Relaxed crystal structures

CsCrV2O7 (P2/c), relaxed in r2SCAN+U:
{"group": "P2/c", "cell": {"a": 8.848, "b": 4.893, "c": 6.888, "beta": 100.49}, "sites": [["Cs", "2e", 0, 0.3823, 0.25], ["Cr", "2b", 0.5, 0.5, 0], ["V", "4g", 0.3402, 0.0043, 0.1255], ["O", "2f", 0.5, 0.7143, 0.25], ["O", "4g", 0.172, 0.1192, 0.6259], ["O", "4g", 0.3082, 0.3208, 0.0245], ["O", "4g", 0.3951, 0.1588, 0.3897]]}

CrO2 (P42/mnm), relaxed in r2SCAN+U:
{"group": "P4_2/mnm", "cell": {"a": 4.41, "c": 2.925}, "sites": [["Cr", "2a", 0, 0, 0], ["O", "4f", 0.3025, 0.3025, 0]]}

CsCr4O8 (I4/m), relaxed in r2SCAN+U:
{"group": "I4/m", "cell": {"a": 9.882, "c": 3.011}, "sites": [["Cs", "2a", 0, 0, 0], ["Cr", "8h", 0.1544, 0.3392, 0], ["O", "8h", 0.0373, 0.6634, 0], ["O", "8h", 0.2905, 0.6576, 0]]}

Cr3VO8 (Immm), relaxed in r2SCAN+U:
{"group": "Immm", "cell": {"a": 5.795, "b": 6.283, "c": 6.332}, "sites": [["Cr", "2a", 0, 0, 0], ["Cr", "4f", 0.2486, 0.5, 0], ["V", "2b", 0, 0.5, 0.5], ["O", "4g", 0, 0.3007, 0], ["O", "4h", 0, 0.1964, 0.5], ["O", "8m", 0.2603, 0, 0.195]]}

CsCr6O12 (I4/m), relaxed in r2SCAN+U:
{"group": "I4/m", "cell": {"a": 9.928, "c": 8.79}, "sites": [["Cs", "4e", 0, 0, 0.2963], ["Cr", "8h", 0.1547, 0.3384, 0], ["Cr", "16i", 0.1544, 0.3385, 0.3338], ["O", "8h", 0.0369, 0.6611, 0], ["O", "16i", 0.0365, 0.6635, 0.3323], ["O", "8h", 0.2924, 0.6566, 0], ["O", "16i", 0.2896, 0.6595, 0.3347]]}

CrV2O6 (P42/mnm), relaxed in r2SCAN+U:
{"group": "P4_2/mnm", "cell": {"a": 4.527, "c": 8.586}, "sites": [["Cr", "2a", 0, 0, 0], ["V", "4e", 0, 0, 0.3307], ["O", "4f", 0.308, 0.308, 0], ["O", "8j", 0.3015, 0.3015, 0.3263]]}

CrVO4 (P43), relaxed in r2SCAN+U:
{"group": "P4_3", "cell": {"a": 6.444, "c": 5.775}, "sites": [["Cr", "4a", 0.2425, 0.2475, 0], ["V", "4a", 0.2222, 0.2711, 0.4836], ["O", "4a", 0.0527, 0.7483, 0.9915], ["O", "4a", 0.0584, 0.7513, 0.5167], ["O", "4a", 0.2472, 0.4498, 0.2583], ["O", "4a", 0.251, 0.4321, 0.7305]]}
